Relaxed surfaces of Sc5Si6 (Cmmm)

Miller indices refer to the conventional cell with roughly a = 3.7 Å, b = 26.9 Å, c = 3.9 Å. A slab's termination, or an adsorbate's site, needn't be the most stable one. Unless it was free, the lattice is the bulk crystal's, which may come from another functional.

A (010) slab (5 Sc and 6 Si atoms), relaxed in r2SCAN with the first 3 atoms held:
11
Lattice="3.7022 0 0 0 3.9422 0 0 0 26.0626" pbc="T T F"
Sc 0 0 12.415
Si 1.851 1.971 12.911
Si 0 1.971 14.38
Sc 0 1.971 7.553
Si 1.851 0 7.968
Si 0 0 9.615
Sc 1.851 1.971 10.182
Sc 1.851 0 15.485
Si 0 1.971 16.663
Si 1.851 1.971 18.24
Sc 0 0 18.482

A (131) slab (20 Sc and 24 Si atoms), relaxed in r2SCAN:
44
Lattice="5.4081 0 0 -1.6065 13.9863 0 0 0 23.7261" pbc="T T F"
Si 0.834 5.102 7.354
Si -0.621 10.246 7.516
Si 5.127 1.214 7.572
Sc 3.455 5.691 7.693
Sc 2.04 10.83 7.827
Si 4.841 3.419 8.126
Sc 2.194 2.388 8.192
Sc 0.699 7.772 8.278
Si 3.411 8.434 8.271
Si 1.967 13.611 8.298
Sc -0.705 12.929 8.397
Si 3.682 4.357 10.061
Si 2.425 0.453 10.244
Sc 0.942 4.926 10.167
Si 2.192 9.484 10.172
Sc -0.525 10.074 10.297
Sc 5.058 1.565 10.548
Sc 3.625 7.036 10.797
Si 2.344 2.63 10.921
Sc 2.207 12.193 10.927
Si 0.922 7.591 10.989
Si -0.504 12.663 11.074
Si 1.093 3.667 12.652
Si -0.334 8.739 12.737
Sc 3.79 4.137 12.799
Si 3.652 13.699 12.805
Sc 2.372 9.294 12.929
Sc 2.545 0.778 13.179
Sc 1.113 6.256 13.429
Si 5.178 1.89 13.482
Si 3.805 6.846 13.554
Sc -0.353 11.403 13.559
Si 2.315 11.972 13.665
Sc 1.294 3.4 15.33
Si 4.03 2.718 15.428
Sc -0.111 8.558 15.448
Si 2.586 7.896 15.455
Sc 3.803 13.941 15.534
Si 1.155 12.911 15.6
Sc 3.957 5.5 15.899
Sc 2.542 10.638 16.033
Si 2.476 1.129 16.154
Si 1.21 6.083 16.211
Si -0.245 11.228 16.372

A (111) slab (20 Sc and 24 Si atoms), relaxed in r2SCAN:
44
Lattice="5.4081 0 0 1.2672 13.4556 0 0 0 25.1184" pbc="T T F"
Si 1.184 2.818 7.412
Sc 3.786 3.523 7.664
Si 3.856 6.276 7.767
Sc 1.095 5.555 7.859
Si 1.306 12.544 8.318
Si 5.161 1.35 8.481
Sc 2.511 0.364 8.725
Si 2.467 7.67 9.118
Sc 5.174 8.253 9.342
Si 5.168 11.105 9.316
Sc 2.498 10.497 9.553
Si 4.004 2.616 10.218
Sc 1.258 3.206 10.226
Sc 3.947 5.37 10.43
Si 1.264 5.98 10.512
Si 4.036 12.299 11.076
Sc 6.658 13.445 11.181
Si 2.657 1.102 11.387
Si 5.399 7.45 11.939
Sc 2.708 8.013 11.951
Sc 5.436 10.237 12.162
Si 2.721 10.706 12.225
Si 1.42 2.479 12.894
Sc 4.113 2.948 12.956
Sc 1.433 5.172 13.167
Si 4.15 5.735 13.18
Si 1.484 12.083 13.732
Sc 4.158 13.195 13.938
Si 0.105 0.886 14.042
Si 2.877 7.205 14.606
Sc 5.602 7.815 14.688
Sc 2.883 9.979 14.892
Si 5.545 10.569 14.9
Sc 1.643 2.688 15.565
Si 4.381 2.08 15.803
Sc 4.375 4.932 15.777
Si 1.673 5.515 16
Sc 1.63 12.82 16.394
Si 4.388 11.835 16.637
Si 2.835 0.641 16.8
Sc 3.046 7.63 17.259
Si 5.693 6.909 17.351
Sc 5.763 9.662 17.455
Si 2.957 10.366 17.706

A (101) slab (40 Sc and 48 Si atoms), relaxed in r2SCAN with the first 33 atoms held:
88
Lattice="5.4081 0 0 0 26.7755 0 0 0 25.6948" pbc="T T F"
Si 4.311 2.603 11.498
Sc 1.606 3.099 11.498
Sc 4.311 5.324 11.498
Si 1.606 5.904 11.498
Si 4.311 12.254 11.498
Sc 1.606 13.388 11.498
Si 4.311 14.522 11.498
Si 1.606 20.872 11.498
Sc 4.311 21.452 11.498
Sc 1.606 23.677 11.498
Si 4.311 24.173 11.498
Sc 0.339 0 12.847
Si 3.043 1.134 12.847
Si 0.339 7.484 12.847
Sc 3.043 8.064 12.847
Sc 0.339 10.289 12.847
Si 3.043 10.785 12.847
Si 3.043 15.991 12.847
Sc 0.339 16.486 12.847
Sc 3.043 18.711 12.847
Si 0.339 19.292 12.847
Si 3.043 25.641 12.847
Si 1.776 2.603 14.197
Sc 4.48 3.099 14.197
Sc 1.776 5.324 14.197
Si 4.48 5.904 14.197
Si 1.776 12.254 14.197
Sc 4.48 13.388 14.197
Si 1.776 14.522 14.197
Si 4.48 20.872 14.197
Sc 1.776 21.452 14.197
Sc 4.48 23.677 14.197
Si 1.776 24.173 14.197
Si 0.059 7.441 7.431
Si 2.802 10.937 7.388
Sc 2.71 8.149 7.588
Sc 0.004 10.205 7.564
Si 1.375 12.303 8.601
Si 1.507 2.487 8.718
Si 4.086 5.935 8.665
Si 1.641 14.573 8.736
Si 1.528 24.316 8.718
Si 4.199 20.816 8.764
Sc 4.136 3.139 8.853
Sc 1.378 5.297 8.858
Sc 1.444 21.542 8.916
Sc 4.145 23.587 8.88
Sc 4.129 13.278 8.962
Si 0.091 15.88 9.905
Si 0.14 1.148 10.024
Si 2.818 19.306 10.002
Si 0.136 25.625 10.022
Sc 2.881 10.281 10.143
Sc 2.828 0.001 10.216
Si 2.869 7.482 10.181
Sc 0.145 8.105 10.158
Si 0.22 10.855 10.178
Sc 2.825 16.478 10.191
Sc 0.111 18.708 10.17
Si 0.462 1.143 15.502
Sc 0.564 8.06 15.521
Sc 3.261 10.296 15.506
Si 0.458 15.923 15.516
Sc 0.531 18.675 15.536
Si 3.215 19.295 15.519
Si 0.463 25.638 15.504
Sc 3.195 26.766 15.524
Sc 3.204 16.495 15.553
Si 3.262 7.469 15.695
Si 0.587 10.892 15.789
Sc 1.957 13.495 16.732
Sc 1.954 3.129 16.848
Sc 4.638 5.286 16.809
Si 1.884 5.931 16.927
Sc 4.711 21.444 16.854
Sc 1.958 23.685 16.858
Si 4.447 12.201 16.958
Si 2.002 20.856 17.038
Si 4.674 2.491 17.095
Si 4.71 14.472 17.089
Si 4.677 24.291 17.092
Sc 0.57 0.011 17.966
Sc 0.677 16.565 18.131
Sc 3.376 18.62 18.11
Si 3.18 1.15 18.293
Si 3.285 15.834 18.308
Si 0.62 19.331 18.262
Si 3.192 25.642 18.299

A (151) slab (50 Sc and 60 Si atoms), relaxed in r2SCAN:
110
Lattice="10.8161 0 0 0.9279 14.9917 0 0 0 27.0171" pbc="T T F"
Si 11.149 9.004 7.445
Si 5.866 8.874 7.467
Sc 7.259 6.356 7.816
Sc 3.072 9.327 7.756
Sc 8.5 9.429 7.811
Si 9.937 6.994 7.933
Si 4.589 6.957 7.961
Si 4.42 13.92 8.371
Si 9.819 13.965 8.382
Sc 5.742 11.383 8.715
Sc 11.15 11.414 8.681
Si 3.044 12.013 8.805
Si 8.443 12.055 8.837
Sc 1.674 14.469 8.781
Sc 7.076 14.477 8.798
Si 7.53 3.912 9.089
Si 2.28 3.807 9.298
Sc 3.423 1.421 9.704
Sc 8.812 1.482 9.69
Si 0.682 2.129 9.697
Si 6.101 2.096 9.737
Si 3.335 7.699 9.86
Si 8.726 7.723 9.889
Sc 4.815 4.914 9.983
Sc 10.141 4.959 9.972
Sc 0.595 8.241 10.052
Sc 5.996 8.261 10.177
Si 1.971 5.833 10.301
Si 7.472 5.812 10.471
Si 1.831 12.739 10.856
Si 7.239 12.747 10.879
Sc 3.259 10.208 11.073
Sc 8.654 10.231 11.11
Sc 4.511 13.298 11.101
Sc 9.925 13.304 11.098
Si 11.369 10.734 11.33
Si 5.959 10.75 11.365
Si 10.344 2.629 11.739
Si 4.949 2.623 11.759
Sc 0.922 0.299 12.066
Sc 6.334 0.293 12.077
Si 3.628 0.738 12.309
Si 9.028 0.743 12.295
Sc 7.597 3.635 12.302
Sc 2.191 3.651 12.303
Si 0.792 6.497 12.255
Si 6.188 6.535 12.315
Sc 3.475 7.006 12.521
Sc 8.885 7.015 12.559
Si 4.885 4.635 12.819
Si 10.29 4.637 12.815
Si 10.125 11.539 13.26
Si 4.714 11.551 13.279
Sc 0.771 8.983 13.461
Sc 6.186 9.005 13.502
Sc 2.006 12.059 13.515
Sc 7.421 12.082 13.556
Si 3.478 9.513 13.738
Si 8.882 9.525 13.758
Si 2.379 1.438 14.198
Si 7.79 1.436 14.202
Sc 10.123 14.049 14.458
Sc 4.717 14.058 14.496
Sc 5.073 2.421 14.714
Sc 10.483 2.438 14.715
Si 3.636 5.335 14.708
Si 9.052 5.329 14.722
Si 2.004 14.53 14.702
Si 7.4 14.567 14.762
Sc 0.93 5.78 14.94
Sc 6.342 5.774 14.951
Si 2.315 3.449 15.258
Si 7.736 3.444 15.278
Si 2.232 10.314 15.652
Si 7.639 10.33 15.688
Sc 3.68 7.766 15.916
Sc 9.083 7.76 15.919
Sc 10.354 10.833 15.907
Sc 4.932 10.856 15.944
Si 0.952 8.317 16.138
Si 6.361 8.325 16.161
Si 10.608 0.261 16.546
Si 5.293 0.239 16.716
Sc 2.195 12.803 16.841
Sc 7.939 1.114 17.046
Sc 2.449 1.158 17.034
Sc 7.597 12.823 16.966
Si 10.282 13.342 17.128
Si 4.857 13.365 17.157
Si 6.582 3.944 17.32
Si 1.163 3.977 17.28
Sc 9.268 4.59 17.327
Sc 3.841 4.651 17.313
Si 4.984 2.266 17.719
Si 10.55 2.161 17.928
Sc 1.116 6.587 18.22
Sc 6.518 6.595 18.236
Si 10.564 9.009 18.18
Si 5.148 9.051 18.212
Sc 2.45 9.681 18.302
Sc 7.857 9.65 18.336
Si 3.772 7.144 18.647
Si 9.189 7.099 18.635
Si 3.603 14.107 19.057
Si 9.07 14.07 19.085
Sc 10.508 11.635 19.206
Sc 0.932 14.708 19.201
Sc 5.119 11.737 19.261
Si 7.859 12.06 19.572
Si 2.326 12.19 19.55
